Relaxed structures from a DFT study of Ti at the coincidence interface of Rh(111) with Al-terminated α-Al2O3(0001)

They can include metastable forms and reference structures, such as a clean host or a free molecule. Learned potentials proposed many of the starting structures, and made any amorphous part.

A slab (Al32O48Rh84Ti, net moment 5.6 μB), relaxed in r2SCAN with the first 28 atoms held:
165
Lattice="8.0621 4.6547 0 -8.0621 4.6547 0 0 0 35.74" pbc="T T F"
O 1.308 0.843 13.251
O 2.65 3.039 13.251
O 0.077 3.103 13.251
O -2.723 3.17 13.251
O 5.34 3.17 13.251
O -3.954 5.43 13.251
O -1.381 5.367 13.251
O 4.108 5.43 13.251
O 6.681 5.367 13.251
O 1.308 5.497 13.251
O 2.65 7.694 13.251
O 0.077 7.757 13.251
Al -1.342 2.328 13.843
Al -5.373 4.655 13.843
Al 2.689 4.655 13.843
Al -1.342 6.983 13.843
Rh 0.012 1.548 16.164
Rh 2.687 1.564 16.164
Rh -4.019 3.876 16.164
Rh -1.344 3.891 16.164
Rh 1.336 3.872 16.164
Rh 4.043 3.876 16.164
Rh 6.718 3.891 16.164
Rh -2.695 6.199 16.164
Rh 0.012 6.203 16.164
Rh 2.687 6.219 16.164
Rh 5.367 6.199 16.164
Rh 1.336 8.527 16.164
Ti 1.301 2.401 5.401
Al 4.029 2.341 6.049
Al 4.005 6.984 6.412
O -4.024 3.989 6.637
O 2.568 6.165 6.643
O 0.077 1.625 6.72
O 2.558 1.607 6.745
O 1.341 3.808 6.665
O -6.677 3.873 6.712
O -1.424 3.876 6.718
O 4.025 3.929 6.696
O 6.585 3.904 6.698
O -2.713 6.128 6.675
O 5.415 6.125 6.668
O 0.007 6.318 6.699
Al -0.054 4.731 7.338
Al -0.048 9.264 7.334
Al -1.423 6.998 7.502
Al -1.406 2.345 7.581
Al -5.363 4.638 7.616
Al 2.715 4.661 7.61
Al 1.342 7.014 7.748
Al 5.323 4.612 7.813
Al -2.738 4.656 7.804
Al 1.383 2.333 8.11
O -1.252 0.84 8.744
O 1.297 5.341 8.701
O -5.381 3.185 8.848
O -0.074 3.154 8.815
O -6.709 5.359 8.848
O -1.285 5.483 8.768
O -0.074 7.84 8.779
O -2.597 3.028 8.872
O 2.686 3.235 8.917
O -4.156 5.363 8.854
O 3.92 5.368 8.857
O -2.586 7.68 8.88
Al -4.012 6.954 9.789
Al 4.013 6.968 9.783
Al -0.004 0.009 9.93
Al 0.001 4.695 9.92
Al -1.377 7.023 10.227
Al -1.39 2.368 10.274
Al -5.346 4.622 10.269
Al 2.743 4.622 10.297
O -0.001 1.486 11.05
O 2.761 1.61 11.049
O 0.006 6.147 11.036
O -2.779 6.221 11.047
O 5.27 6.221 11.049
O 2.752 6.261 11.044
O 4.076 3.749 11.083
O -4.001 3.75 11.071
O 1.251 3.942 11.072
O -1.254 3.965 11.079
O 6.804 3.959 11.078
O 1.25 8.586 11.086
Al 1.35 2.328 12.149
Al 1.347 6.986 12.144
Al -2.691 4.658 12.15
Al 5.375 4.653 12.155
Al -4.029 2.327 12.389
Al -8.061 4.654 12.437
Al 0 4.656 12.435
Al -4.027 6.98 12.389
Rh -1.343 0.787 18.331
Rh -5.374 3.114 18.331
Rh -2.679 3.096 18.331
Rh -0.011 3.098 18.331
Rh 2.688 3.114 18.331
Rh -6.71 5.423 18.331
Rh -4.042 5.425 18.331
Rh -1.343 5.442 18.331
Rh 1.353 5.423 18.331
Rh 4.02 5.425 18.331
Rh -2.679 7.75 18.331
Rh -0.011 7.753 18.331
Rh -1.345 2.326 20.522
Rh 1.342 2.327 20.502
Rh 4.029 2.326 20.503
Rh -5.376 4.654 20.522
Rh -2.689 4.654 20.502
Rh -0.001 4.654 20.503
Rh 2.686 4.654 20.522
Rh 5.373 4.654 20.502
Rh 8.061 4.654 20.503
Rh -1.345 6.981 20.522
Rh 1.342 6.981 20.502
Rh 4.029 6.981 20.503
Rh -0.001 1.55 22.712
Rh 2.686 1.551 22.712
Rh -4.032 3.878 22.712
Rh -1.345 3.879 22.712
Rh 1.342 3.878 22.712
Rh 4.03 3.878 22.712
Rh 6.717 3.879 22.712
Rh -2.69 6.205 22.712
Rh -0.001 6.205 22.712
Rh 2.686 6.206 22.712
Rh 5.373 6.205 22.712
Rh 1.342 8.532 22.712
Rh 1.342 0.775 24.917
Rh -2.689 3.102 24.917
Rh -0.002 3.102 24.917
Rh 2.686 3.103 24.916
Rh 5.373 3.102 24.916
Rh -4.033 5.429 24.917
Rh -1.345 5.43 24.916
Rh 1.342 5.429 24.916
Rh 4.029 5.429 24.917
Rh 6.717 5.43 24.917
Rh -0.002 7.757 24.917
Rh 2.686 7.757 24.917
Rh -1.346 2.326 27.099
Rh 1.341 2.326 27.093
Rh 4.029 2.326 27.093
Rh -5.377 4.654 27.099
Rh -2.69 4.654 27.093
Rh -0.002 4.653 27.093
Rh 2.685 4.654 27.099
Rh 5.372 4.654 27.093
Rh 8.06 4.653 27.093
Rh -1.346 6.981 27.099
Rh 1.341 6.981 27.093
Rh 4.029 6.981 27.093
Rh -0.004 1.549 29.248
Rh 2.683 1.549 29.248
Rh -4.035 3.877 29.248
Rh -1.348 3.877 29.248
Rh 1.34 3.877 29.248
Rh 4.027 3.877 29.248
Rh 6.714 3.877 29.248
Rh -2.691 6.204 29.248
Rh -0.004 6.204 29.248
Rh 2.683 6.204 29.248
Rh 5.371 6.204 29.248
Rh 1.34 8.531 29.248
